Relaxed surfaces of Co2NiPt3 (C2/m)

Miller indices refer to the conventional cell with roughly a = 9.3 Å, b = 5.3 Å, c = 8.0 Å, beta = 125.7°. A slab's termination, or an adsorbate's site, needn't be the most stable one. Unless it was free, the lattice is the bulk crystal's, which may come from another functional.

A (001) slab with O added as an adsorbate (Co24Ni12OPt36, net moment 73.2 μB), relaxed in r2SCAN with the first 36 atoms held:
73
Lattice="-8.0192 4.6563 0 -8.0192 -4.6563 0 0 0 24.8696" pbc="T T F"
Pt -9.363 -3.866 5.881
Pt -6.675 -3.866 5.881
Pt -13.365 -1.539 5.881
Pt -8.019 -1.539 5.881
Pt -2.673 -1.539 5.881
Pt -12.036 0.791 5.881
Pt -9.348 0.791 5.881
Pt -6.69 0.791 5.881
Pt -4.002 0.791 5.881
Co -10.692 -1.537 5.984
Co -5.346 -1.537 5.984
Co -8.019 3.119 5.984
Ni -9.343 -2.326 7.945
Ni -6.695 -2.326 7.945
Co -13.365 -0.024 7.933
Co -8.019 -0.024 7.933
Co -2.673 -0.024 7.933
Ni -12.017 2.33 7.945
Ni -9.368 2.33 7.945
Ni -6.67 2.33 7.945
Ni -4.022 2.33 7.945
Co -8.019 -4.647 7.958
Co -10.692 0.009 7.958
Co -5.346 0.009 7.958
Co -8.019 -3.148 10.005
Pt -12.039 -0.832 10.038
Pt -9.345 -0.832 10.038
Pt -6.693 -0.832 10.038
Pt -3.999 -0.832 10.038
Pt -13.365 1.514 9.964
Co -10.692 1.508 10.005
Pt -8.019 1.514 9.964
Co -5.346 1.508 10.005
Pt -2.673 1.514 9.964
Pt -9.366 3.824 10.038
Pt -6.672 3.824 10.038
Pt -9.35 -3.865 12.334
Pt -6.694 -3.859 12.34
Pt -12.019 0.8 12.337
Pt -9.369 0.797 12.328
Pt -6.672 0.797 12.336
Pt -4.023 0.798 12.328
Pt -5.346 -1.55 12.408
Co -13.371 -1.538 12.366
Pt -10.694 -1.548 12.408
Co -8.017 -1.546 12.368
Co -2.677 -1.539 12.383
Pt -8.025 3.106 12.405
Ni -9.34 -2.379 14.417
Ni -6.664 -2.369 14.444
Co -8.019 -0.058 14.392
Co -13.348 -0.013 14.429
Co -10.684 0.012 14.441
Co -5.303 -0.031 14.442
Co -2.704 -0.05 14.431
Ni -12.014 2.301 14.442
Ni -9.377 2.261 14.447
Ni -6.68 2.298 14.414
Ni -4.035 2.297 14.412
Co -8.026 4.648 14.431
Co -8.035 1.497 16.372
Co -2.691 1.484 16.359
Pt -8.042 -3.152 16.484
Pt -12.013 -0.869 16.469
Pt -9.364 -0.847 16.466
Pt -6.71 -0.795 16.471
Co -13.471 1.465 16.525
Pt -5.366 1.515 16.463
Pt -9.335 3.841 16.48
Pt -6.697 3.819 16.474
Pt -4.019 -0.746 16.591
Pt -10.626 1.47 16.556
O -12.209 2.149 17.696

A (001) slab with O added as an adsorbate (Co24Ni12OPt36, net moment 72.9 μB), relaxed in r2SCAN with the first 36 atoms held:
73
Lattice="-8.0192 4.6563 0 -8.0192 -4.6563 0 0 0 24.8696" pbc="T T F"
Pt -9.363 -3.866 5.881
Pt -6.675 -3.866 5.881
Pt -13.365 -1.539 5.881
Pt -8.019 -1.539 5.881
Pt -2.673 -1.539 5.881
Pt -12.036 0.791 5.881
Pt -9.348 0.791 5.881
Pt -6.69 0.791 5.881
Pt -4.002 0.791 5.881
Co -10.692 -1.537 5.984
Co -5.346 -1.537 5.984
Co -8.019 3.119 5.984
Ni -9.343 -2.326 7.945
Ni -6.695 -2.326 7.945
Co -13.365 -0.024 7.933
Co -8.019 -0.024 7.933
Co -2.673 -0.024 7.933
Ni -12.017 2.33 7.945
Ni -9.368 2.33 7.945
Ni -6.67 2.33 7.945
Ni -4.022 2.33 7.945
Co -8.019 -4.647 7.958
Co -10.692 0.009 7.958
Co -5.346 0.009 7.958
Co -8.019 -3.148 10.005
Pt -12.039 -0.832 10.038
Pt -9.345 -0.832 10.038
Pt -6.693 -0.832 10.038
Pt -3.999 -0.832 10.038
Pt -13.365 1.514 9.964
Co -10.692 1.508 10.005
Pt -8.019 1.514 9.964
Co -5.346 1.508 10.005
Pt -2.673 1.514 9.964
Pt -9.366 3.824 10.038
Pt -6.672 3.824 10.038
Pt -9.348 -3.86 12.335
Pt -6.691 -3.86 12.34
Pt -12.019 0.799 12.34
Pt -9.367 0.797 12.329
Pt -6.672 0.801 12.33
Pt -4.023 0.797 12.328
Pt -5.353 -1.551 12.408
Co -13.373 -1.54 12.378
Pt -10.692 -1.549 12.398
Co -8.018 -1.545 12.38
Co -2.677 -1.541 12.377
Pt -8.02 3.11 12.404
Ni -9.327 -2.386 14.435
Co -8.01 -0.053 14.396
Co -2.678 -0.052 14.409
Co -13.376 -0.045 14.429
Co -10.686 -0.008 14.424
Co -5.353 -0.022 14.427
Ni -12.062 2.276 14.444
Ni -9.372 2.291 14.422
Ni -6.68 2.317 14.437
Ni -4.019 2.293 14.408
Ni -6.691 -2.384 14.452
Co -8.027 4.644 14.453
Co -8.016 1.518 16.358
Co -2.651 1.492 16.354
Pt -11.987 -0.863 16.466
Pt -9.356 -0.8 16.463
Pt -6.685 -0.783 16.475
Pt -4.019 -0.819 16.485
Co -13.291 1.508 16.547
Pt -10.682 1.5 16.485
Pt -5.319 1.493 16.464
Pt -9.377 3.808 16.494
Pt -6.682 3.763 16.55
Pt -8.086 -3.119 16.552
O -14.536 0.839 17.729

A (001) slab with O added as an adsorbate (Co24Ni12OPt36, net moment 72.9 μB), relaxed in r2SCAN with the first 36 atoms held:
73
Lattice="-8.0192 4.6563 0 -8.0192 -4.6563 0 0 0 24.8696" pbc="T T F"
Pt -9.363 -3.866 5.881
Pt -6.675 -3.866 5.881
Pt -13.365 -1.539 5.881
Pt -8.019 -1.539 5.881
Pt -2.673 -1.539 5.881
Pt -12.036 0.791 5.881
Pt -9.348 0.791 5.881
Pt -6.69 0.791 5.881
Pt -4.002 0.791 5.881
Co -10.692 -1.537 5.984
Co -5.346 -1.537 5.984
Co -8.019 3.119 5.984
Ni -9.343 -2.326 7.945
Ni -6.695 -2.326 7.945
Co -13.365 -0.024 7.933
Co -8.019 -0.024 7.933
Co -2.673 -0.024 7.933
Ni -12.017 2.33 7.945
Ni -9.368 2.33 7.945
Ni -6.67 2.33 7.945
Ni -4.022 2.33 7.945
Co -8.019 -4.647 7.958
Co -10.692 0.009 7.958
Co -5.346 0.009 7.958
Co -8.019 -3.148 10.005
Pt -12.039 -0.832 10.038
Pt -9.345 -0.832 10.038
Pt -6.693 -0.832 10.038
Pt -3.999 -0.832 10.038
Pt -13.365 1.514 9.964
Co -10.692 1.508 10.005
Pt -8.019 1.514 9.964
Co -5.346 1.508 10.005
Pt -2.673 1.514 9.964
Pt -9.366 3.824 10.038
Pt -6.672 3.824 10.038
Pt -9.346 -3.859 12.337
Pt -6.692 -3.862 12.335
Pt -12.015 0.803 12.337
Pt -9.37 0.803 12.337
Pt -6.673 0.794 12.335
Pt -4.02 0.797 12.337
Co -13.356 -1.543 12.372
Pt -10.692 -1.549 12.411
Co -8.028 -1.543 12.372
Pt -5.347 -1.549 12.4
Co -2.673 -1.541 12.374
Pt -8.019 3.107 12.4
Ni -6.703 -2.36 14.413
Co -2.673 -0.064 14.406
Co -13.35 -0.038 14.403
Co -10.692 -0.014 14.433
Co -8.035 -0.038 14.403
Co -5.336 -0.02 14.439
Ni -12.041 2.317 14.445
Ni -9.344 2.317 14.445
Ni -6.662 2.296 14.413
Co -8.029 4.636 14.439
Ni -9.367 -2.384 14.45
Ni -3.998 2.272 14.45
Co -13.362 1.524 16.376
Co -8.023 1.524 16.376
Pt -7.974 -3.131 16.478
Pt -12.029 -0.806 16.486
Pt -9.356 -0.806 16.486
Pt -6.694 -0.803 16.465
Pt -10.692 1.487 16.478
Pt -5.391 1.525 16.478
Pt -6.671 3.853 16.465
Co -10.692 -3.038 16.552
Pt -4.068 -0.851 16.552
Pt -9.297 3.805 16.552
O -2.673 0.153 17.704
